Relaxed surfaces of N7Al7In5 (P3m1)

Miller indices refer to the conventional cell with roughly a = 3.1 Å, c = 128.9 Å. A slab's termination, or an adsorbate's site, needn't be the most stable one. Unless it was free, the lattice is the bulk crystal's, which may come from another functional.

A (0001) slab (28 Al, 20 In and 28 N atoms), relaxed in r2SCAN with the first 72 atoms held:
76
Lattice="3.13 0 0 -1.565 2.7107 0 0 0 140.5731" pbc="T T F"
In 1.565 0.904 13.134
In 0 1.807 16.141
In 0 0 19.121
In 1.565 0.904 22.125
In 0 1.807 25.102
In 0 0 28.096
In 1.565 0.904 31.096
In 0 1.807 34.081
In 0 0 37.091
In 1.565 0.904 40.074
In 0 1.807 43.076
In 0 0 46.061
In 1.565 0.904 49.076
In 0 1.807 52.033
In 0 0 54.952
In 0 0 58.093
N 0 0 60.337
Al 0 1.807 60.889
N 0 1.807 62.796
Al 0 0 63.365
N 0 0 65.271
Al 0 1.807 65.843
N 0 1.807 67.748
Al 0 0 68.32
N 0 0 70.225
Al 0 1.807 70.797
N 0 1.807 72.702
Al 0 0 73.274
N 0 0 75.179
Al 0 1.807 75.751
N 0 1.807 77.656
Al 0 0 78.229
N 0 0 80.133
Al 0 1.807 80.706
N 0 1.807 82.611
Al 0 0 83.183
N 0 0 85.088
Al 0 1.807 85.66
N 0 1.807 87.565
Al 0 0 88.137
N 0 0 90.042
Al 0 1.807 90.614
N 0 1.807 92.519
Al 0 0 93.091
N 0 0 94.996
Al 0 1.807 95.568
N 0 1.807 97.473
Al 0 0 98.045
N 0 0 99.95
Al 0 1.807 100.522
N 0 1.807 102.427
Al 0 0 102.999
N 0 0 104.904
Al 0 1.807 105.476
N 0 1.807 107.381
Al 0 0 107.953
N 0 0 109.858
Al 0 1.807 110.431
N 0 1.807 112.335
Al 0 0 112.908
N 0 0 114.813
Al 0 1.807 115.385
N 0 1.807 117.29
Al 0 0 117.862
N 0 0 119.767
Al 0 1.807 120.339
N 0 1.807 122.244
Al 0 0 122.816
N 0 0 124.721
Al 0 1.807 125.294
N 0 1.807 127.202
Al 0 0 127.79
In 0 1.807 7.192
In 0 0 10.123
In 0 0 130.577
In 1.565 0.904 133.355

A (0001) slab (28 Al, 20 In and 28 N atoms), relaxed in r2SCAN with the first 71 atoms held:
76
Lattice="3.13 0 0 -1.565 2.7107 0 0 0 140.5267" pbc="T T F"
N 0 1.807 11.873
Al 0 0 12.442
N 0 0 14.348
Al 0 1.807 14.92
N 0 1.807 16.825
Al 0 0 17.397
N 0 0 19.302
Al 0 1.807 19.874
N 0 1.807 21.779
Al 0 0 22.351
N 0 0 24.256
Al 0 1.807 24.828
N 0 1.807 26.733
Al 0 0 27.306
N 0 0 29.21
Al 0 1.807 29.783
N 0 1.807 31.688
Al 0 0 32.26
N 0 0 34.165
Al 0 1.807 34.737
N 0 1.807 36.642
Al 0 0 37.214
N 0 0 39.119
Al 0 1.807 39.691
N 0 1.807 41.596
Al 0 0 42.168
N 0 0 44.073
Al 0 1.807 44.645
N 0 1.807 46.55
Al 0 0 47.122
N 0 0 49.027
Al 0 1.807 49.599
N 0 1.807 51.504
Al 0 0 52.076
N 0 0 53.981
Al 0 1.807 54.553
N 0 1.807 56.458
Al 0 0 57.03
N 0 0 58.935
Al 0 1.807 59.508
N 0 1.807 61.412
Al 0 0 61.985
N 0 0 63.89
Al 0 1.807 64.462
N 0 1.807 66.367
Al 0 0 66.939
N 0 0 68.844
Al 0 1.807 69.416
N 0 1.807 71.321
Al 0 0 71.893
N 0 0 73.798
Al 0 1.807 74.371
N 0 1.807 76.279
Al 0 0 76.867
In 0 0 79.655
In 1.565 0.904 82.48
In 0 1.807 85.575
In 0 0 88.556
In 1.565 0.904 91.539
In 0 1.807 94.546
In 0 0 97.526
In 1.565 0.904 100.53
In 0 1.807 103.507
In 0 0 106.501
In 1.565 0.904 109.501
In 0 1.807 112.486
In 0 0 115.496
In 1.565 0.904 118.479
In 0 1.807 121.481
In 0 0 124.466
In 1.565 0.904 127.481
In 0 0 7.169
N 0 0 9.41
Al 0 1.807 9.966
In 0 1.807 130.507
In 0 0 133.439
